Relaxed structures: Fm-3m Cu(100) on I4/mmm Ba4Sb2O(001)

9 cells of Cu(100) on 2 of Ba4Sb2O(001), with [01-1] along [1-10]; the film is strained by −1.9% and −1.9% in the plane and +2.4% along its normal. The learned potential PET-MAD placed the film on the substrate, for up to three pairs of terminations. DFT then relaxed up to 6 Å on each side of the interface, with the rest of the substrate held and the rest of the film rigid, and the same atoms of each slab alone.

The interface (Ba24Cu63O6Sb12), relaxed in r2SCAN+rVV10:
105
Lattice="5.2513 5.2513 0 -5.2513 5.2513 0 0 0 50.4" pbc="T T F"
Ba 0 0.003 6.513
Ba 0 5.254 6.513
Sb -2.625 2.626 7.08
Sb 2.627 2.626 7.08
O -5.246 5.254 9.149
O 0.005 5.254 9.149
Ba 0.003 2.629 9.5
Ba -2.628 5.251 9.497
Ba 2.623 5.251 9.497
Ba 0.003 7.88 9.5
Sb -2.626 2.626 12.135
Sb 2.626 2.626 12.135
Ba 0 0 12.734
Ba 0 5.251 12.734
Ba -2.626 2.626 15.634
Ba 2.626 2.626 15.634
Sb 0 0 16.233
Sb 0 5.251 16.233
O -2.626 2.626 18.742
Ba 0 2.626 18.742
O 2.626 2.626 18.742
Ba -2.626 5.251 18.742
Ba 2.626 5.251 18.742
Ba 0 7.877 18.742
Sb 0 0 21.25
Sb 0 5.251 21.25
Ba -2.626 2.626 21.85
Ba 2.626 2.626 21.85
Ba 0 0 24.749
Ba 0 5.251 24.749
Sb -2.626 2.626 25.349
Sb 2.626 2.626 25.349
O 0.002 5.257 27.598
O 0.002 10.498 27.593
Ba 0 7.878 27.733
Ba 0.001 2.626 27.816
Ba -2.625 5.252 27.787
Ba 2.628 5.253 27.788
Sb -2.551 2.628 30.444
Sb 2.57 2.63 30.405
Ba 0.005 5.345 30.628
Ba 0.007 10.407 30.633
Cu -1.629 7.8 32.951
Cu 1.571 7.806 32.962
Cu -0.029 2.566 33.121
Cu -1.859 4.232 33.094
Cu 1.806 4.228 33.108
Cu -3.46 6.136 33.138
Cu 3.401 6.137 33.122
Cu -0.027 5.948 33.339
Cu -0.032 9.659 33.334
Cu -0.03 0.894 34.949
Cu -1.835 2.563 34.942
Cu 1.779 2.561 34.945
Cu -3.521 4.32 34.944
Cu 3.465 4.321 34.946
Cu -1.786 6.041 34.944
Cu 1.733 6.043 34.944
Cu -0.029 7.807 34.922
Cu -0.027 4.222 34.951
Cu -0.027 2.558 36.786
Cu -1.782 4.304 36.773
Cu 1.727 4.304 36.775
Cu -0.027 6.039 36.755
Cu -3.525 6.063 36.773
Cu 3.47 6.064 36.773
Cu -1.753 7.807 36.764
Cu 1.697 7.808 36.763
Cu -0.028 9.578 36.754
Cu -0.027 0.807 38.61
Cu -1.778 2.558 38.61
Cu 1.723 2.558 38.61
Cu -3.528 4.308 38.61
Cu -0.027 4.308 38.61
Cu 3.474 4.308 38.61
Cu -1.778 6.058 38.61
Cu 1.723 6.058 38.61
Cu -0.027 7.809 38.61
Cu -0.027 2.559 40.411
Cu -1.778 4.309 40.411
Cu 1.723 4.309 40.411
Cu -3.528 6.059 40.411
Cu -0.027 6.059 40.411
Cu 3.474 6.059 40.411
Cu -1.778 7.81 40.411
Cu 1.723 7.81 40.411
Cu -0.027 9.56 40.411
Cu -0.03 0.806 42.227
Cu -1.78 2.557 42.227
Cu 1.721 2.557 42.227
Cu -3.53 4.307 42.227
Cu -0.03 4.307 42.227
Cu 3.471 4.307 42.227
Cu -1.78 6.058 42.227
Cu 1.721 6.058 42.227
Cu -0.03 7.808 42.227
Cu -0.03 2.556 43.992
Cu -1.78 4.306 43.992
Cu 1.721 4.306 43.992
Cu -3.531 6.057 43.992
Cu -0.03 6.057 43.992
Cu 3.471 6.057 43.992
Cu -1.78 7.807 43.992
Cu 1.721 7.807 43.992
Cu -0.03 9.558 43.992

The strained slab of Fm-3m Cu(100) alone (Cu63), relaxed in r2SCAN+rVV10:
63
Lattice="5.2513 5.2513 0 -5.2513 5.2513 0 0 0 24" pbc="T T F"
Cu -0.024 2.56 6.573
Cu -1.774 4.31 6.573
Cu 1.726 4.311 6.573
Cu -3.523 6.062 6.573
Cu -0.024 6.061 6.573
Cu 3.476 6.061 6.573
Cu -1.773 7.813 6.573
Cu 1.726 7.812 6.573
Cu -0.023 9.563 6.573
Cu -0.023 0.811 8.347
Cu -1.775 2.56 8.347
Cu 1.728 2.561 8.347
Cu -3.524 4.312 8.347
Cu -0.024 4.31 8.347
Cu 3.478 4.312 8.347
Cu -1.773 6.061 8.347
Cu 1.726 6.061 8.347
Cu -0.023 7.812 8.347
Cu -0.023 2.561 10.17
Cu -1.774 4.311 10.17
Cu 1.728 4.311 10.17
Cu -3.524 6.062 10.17
Cu -0.023 6.061 10.17
Cu 3.477 6.062 10.17
Cu -1.773 7.812 10.17
Cu 1.727 7.812 10.17
Cu -0.023 9.563 10.17
Cu -0.022 0.81 12.001
Cu -1.773 2.561 12.001
Cu 1.728 2.561 12.001
Cu -3.523 4.311 12.001
Cu -0.022 4.311 12.001
Cu 3.478 4.311 12.001
Cu -1.773 6.062 12.001
Cu 1.728 6.062 12.001
Cu -0.022 7.812 12.001
Cu -0.022 2.562 13.801
Cu -1.773 4.312 13.801
Cu 1.728 4.312 13.801
Cu -3.523 6.063 13.801
Cu -0.022 6.063 13.801
Cu 3.478 6.063 13.801
Cu -1.773 7.813 13.801
Cu 1.728 7.813 13.801
Cu -0.022 9.563 13.801
Cu -0.025 0.81 15.618
Cu -1.775 2.56 15.618
Cu 1.726 2.56 15.618
Cu -3.526 4.31 15.618
Cu -0.025 4.31 15.618
Cu 3.476 4.31 15.618
Cu -1.775 6.061 15.618
Cu 1.726 6.061 15.618
Cu -0.025 7.811 15.618
Cu -0.025 2.559 17.382
Cu -1.775 4.31 17.382
Cu 1.726 4.31 17.382
Cu -3.526 6.06 17.382
Cu -0.025 6.06 17.382
Cu 3.476 6.06 17.382
Cu -1.775 7.811 17.382
Cu 1.726 7.811 17.382
Cu -0.025 9.561 17.382
